Relaxed structures from a DFT study of an O vacancy in a stack of amorphous HfO2 between Ti3AlC(001) electrodes

They can include metastable forms and reference structures, such as a clean host or a free molecule. Learned potentials proposed many of the starting structures, and made any amorphous part.

A periodic cell (Al24C16Hf63O125Ti56, net moment 0.9 μB), relaxed in HSE06:
284
Lattice="11.7866 0 0 0 11.7866 0 0.6227 -0.4848 26.7096" pbc="T T T"
Ti 7.226 2.296 0.012
Al 10.151 2.455 0.027
Al 1.491 5.106 0.022
Ti 1.845 8.103 0.014
Al 4.321 2.096 0.095
Al 1.619 10.877 0.129
Al 7.427 11.074 0.053
Al 4.559 7.99 0.204
Al 7.398 5.135 0.257
Ti 8.954 9.57 1.75
Ti 0.049 6.664 1.813
Ti 5.921 0.722 1.935
Ti 8.915 0.792 1.941
Ti 0.053 3.709 1.934
Ti 2.969 3.661 1.894
Ti 8.963 6.699 1.938
C 1.525 2.185 2.011
C 4.471 5.114 2.044
C 10.365 5.185 1.964
Ti 2.968 6.553 2.029
C 7.461 8.107 1.978
Ti 0.091 9.598 1.988
Ti 5.991 9.574 2.012
C 4.465 11.003 2.009
C 10.372 11.061 2.011
Ti 2.97 0.67 2.093
C 7.411 2.208 2.097
Ti 5.916 3.627 2.119
Ti 8.882 3.719 2.11
C 1.532 8.081 2.086
Ti 11.831 0.741 2.208
Ti 5.98 6.607 2.214
Ti 3.055 9.488 2.19
Al 10.386 8.121 4.041
Ti 7.528 8.252 4.045
Ti 7.397 2.066 4.144
Al 4.472 2.166 4.107
Al 10.347 2.23 4.098
Ti 1.573 2.338 4.075
Ti 4.336 5.037 4.108
Al 1.514 5.123 4.087
Al 7.462 5.123 4.092
Ti 10.522 5.234 4.053
Ti 1.431 7.923 4.121
Al 4.493 8.063 4.095
Al 1.513 11.022 4.107
Ti 10.221 11.006 4.085
Ti 4.612 11.075 4.098
Al 7.427 11.059 4.093
Ti 5.96 6.602 5.941
Ti 8.923 6.655 6.019
Ti 3.031 9.522 6.014
Ti 3 0.723 6.114
Ti 11.773 0.804 6.076
C 1.527 2.202 6.099
Ti 5.943 3.637 6.15
Ti 8.945 3.63 6.138
C 10.377 5.173 6.104
C 7.411 8.105 6.096
Ti 11.813 9.559 6.106
C 10.359 11.068 6.143
C 7.404 2.192 6.203
C 4.485 5.123 6.184
Ti 2.968 6.545 6.182
C 1.537 8.094 6.181
Ti 5.967 9.599 6.243
C 4.449 11.011 6.179
Ti 5.923 0.707 6.33
Ti 3.075 3.59 6.33
Ti 11.877 3.718 6.294
Ti 8.844 9.625 6.291
Ti 8.851 0.718 6.372
Ti 11.866 6.617 6.367
Al 7.439 5.224 7.897
Al 4.557 7.915 7.94
Al 1.473 11.087 7.931
Al 10.285 8.088 8.022
Ti 1.518 2.099 8.14
Al 1.676 5.116 8.077
Al 4.417 2.005 8.193
Al 10.394 2.246 8.181
Ti 10.165 5.224 8.154
Ti 7.405 7.91 8.163
Ti 1.772 8.472 8.187
Al 7.31 11.091 8.225
Ti 7.405 2.432 8.273
Ti 4.826 5.049 8.266
Ti 4.212 10.879 8.302
Ti 10.376 10.936 8.255
O 4.103 1.151 9.927
O 1.618 5.305 9.899
Hf 11.903 6.903 9.919
O 10.587 2.559 10.018
O 10.649 5.287 10.035
O 6.718 11.185 9.956
O 1.319 2.278 10.064
O 4.2 10.096 10.14
Hf 3.368 6.599 10.162
O 7.394 8.094 10.217
O 10.196 10.76 10.228
O 7.3 2.437 10.26
O 4.718 4.974 10.569
O 1.839 8.068 10.558
Hf 6.553 6.157 10.741
Hf 11.243 0.654 10.836
Hf 12.012 3.939 10.832
Hf 9.321 8.942 10.759
O 1.356 -0.191 10.928
Hf 5.949 1.025 10.976
O 4.99 7.524 11.149
Hf 5.934 9.531 11.07
Hf 2.479 9.959 11.156
Hf 2.679 1.592 11.441
O 8.227 5.194 11.418
O 10.913 7.902 11.411
Hf 8.608 3.093 11.734
O 9.552 1.313 11.809
O 0.343 5.839 11.966
O 8.1 10.077 12.022
O 4.502 2.463 12.091
O 2.093 3.61 12.133
O 5.444 11.203 12.179
O 10.488 3.943 12.329
Hf 4.04 4.372 12.545
Hf 10.018 6.021 12.46
O 3.035 6.353 12.535
O 8.715 7.621 12.495
O 7.186 1.176 12.62
O 0.822 1.592 12.601
O 2.978 -0.062 12.725
O 3.714 9.227 12.696
O 10.992 11.384 12.676
O 1.14 9.519 12.812
Hf 1.081 7.487 12.946
O 6.191 8.65 12.915
Hf 8.97 -0.156 13.022
O 5.664 5.628 13.062
O 7.554 3.523 13.362
Hf 4.592 7.528 13.447
Hf 1.027 11.451 13.532
Hf 7.886 8.719 13.93
O 11.183 7.017 13.995
Hf 4.566 10.849 13.966
Hf 1.091 3.071 14.074
O 9.553 9.94 14.251
O 9.139 5.554 14.397
Hf 6.802 1.892 14.531
O 3.033 4.019 14.474
O 6.866 10.6 14.546
O 8.72 1.031 14.621
O 4.868 0.975 14.745
Hf 7.018 5.021 14.692
O 2.059 7.591 14.724
O 11.25 2.341 14.778
O 5.517 3.49 14.912
O 2.09 1.58 15.043
O 6.912 7.208 14.982
O 4.643 8.995 15.12
O 2.719 10.736 15.193
O 0.739 4.935 15.269
O 4.332 6.564 15.359
O 12.001 11.134 15.354
Hf 10.689 5.885 15.685
Hf 3.872 2.557 15.792
O 8.02 3.212 15.833
Hf 2.588 5.683 15.869
Hf 10.595 9.815 15.946
Hf 9.836 1.989 16.034
Hf 2.821 8.887 16.094
O 8.61 8.988 16.353
Hf 7.573 10.848 16.413
O 9.575 -0.269 16.549
O 6.796 0.921 16.485
O 10.298 3.999 16.629
O 11.125 7.848 16.634
O 6.672 5.238 16.744
Hf 5.784 7.575 16.688
Hf 1.682 0.103 16.822
O 3.508 4.342 16.994
O 9.274 6.235 17.182
O 6.154 9.693 17.221
O 2.024 7.105 17.32
O 1.379 9.822 17.276
O 11.53 1.065 17.377
O 2.244 2.084 17.46
Hf 8.495 4.421 17.505
O 4.942 2.397 17.631
O 3.662 -0.156 17.678
O 3.974 8.71 17.824
O 8.988 1.917 18.027
O 4.771 6.404 17.971
Hf 9.119 8.027 18.147
O 10.46 9.774 18.135
O 7.135 7.461 18.271
Hf 6.918 1.501 18.382
Hf 5.08 4.439 18.392
Hf 0.484 8.363 18.399
O 7.875 11.429 18.488
Hf 9.91 0.026 18.6
Hf 0.536 2.45 18.731
O 7.042 3.538 18.736
Hf 4.939 10.356 18.715
O 1.651 0.305 19.148
Hf 3.515 1.493 19.063
O 11.656 4.277 19.134
Hf 3.349 7.122 19.263
O 10.719 7.285 19.417
O 5.441 0.512 19.504
O 10.884 1.521 19.84
O 3.57 5.201 19.791
O 1.499 7.447 19.868
O 2.022 2.769 20.01
O 8.511 8.584 20.011
O 4.813 2.998 20.12
O 6.114 5.362 20.125
O 12.253 9.68 20.075
Hf 10.512 5.355 20.219
O 6.206 9.594 20.185
Hf 6.755 7.398 20.278
O 3.583 9.99 20.264
O 9.351 -0.363 20.661
O 7.646 1.914 20.749
Hf 7.665 4.09 20.656
O 4.707 7.634 20.681
Hf 1.848 10.971 20.938
O 3.446 0.898 21.118
Hf 9.62 1.54 21.335
O 9.653 3.687 21.398
O 8.161 6.104 21.362
Hf 8.03 10.014 21.397
Hf 11.598 8.301 21.483
Hf 5.371 1.525 21.59
Hf 4.551 4.775 21.552
O 0.846 0.724 21.835
O 11.264 6.184 21.893
Hf 4.823 9.466 21.912
Hf 1.93 2.422 21.982
O 6.184 11.29 22.09
O 6.274 3.467 22.241
O 6.888 8.373 22.242
O 9.828 8.866 22.304
O 3.733 3.14 22.517
O 0.609 3.82 22.631
O 1.338 7.669 22.562
O 0.652 10.08 22.609
O 3.101 5.637 22.658
O 3.192 10.542 22.75
O 5.726 6.02 22.83
O 10.52 1.677 23.078
Hf 7.582 6.612 23.267
O 8.336 10.666 23.328
Hf 1.139 5.786 23.414
O 4.029 8.264 23.35
O 5.089 1.288 23.642
Hf 10.441 3.819 23.554
O 8.442 4.646 23.639
Hf 12.095 0.201 23.79
O 2.184 1.515 23.901
Hf 2.053 8.987 23.907
Hf 6.856 -0.098 24.206
Hf 6.871 3.563 24.296
Hf 4.203 6.465 24.28
Hf 9.699 9.268 24.332
Hf 3.649 -0.02 24.614
O 7.654 1.762 24.588
O 11.306 5.322 24.578
O 5.269 10.515 24.613
Hf 3.552 2.998 24.724
O 4.997 4.438 24.663
O 8.446 7.677 24.685
O 10.682 10.957 24.687
O 2.226 7.065 24.796
O 11.415 8.296 24.784
O 2.212 4.492 24.881
O 1.753 10.843 24.913
O 10.361 3.111 25.358
O 11.961 1.035 25.685
Ti 10.943 4.685 26.552
Ti 7.912 7.486 26.602
Al 11.239 7.784 26.553
Ti 5.187 10.305 26.64
Ti 1.797 1.532 26.686
Ti 5.37 4.735 26.698
Ti 11.166 10.994 26.676
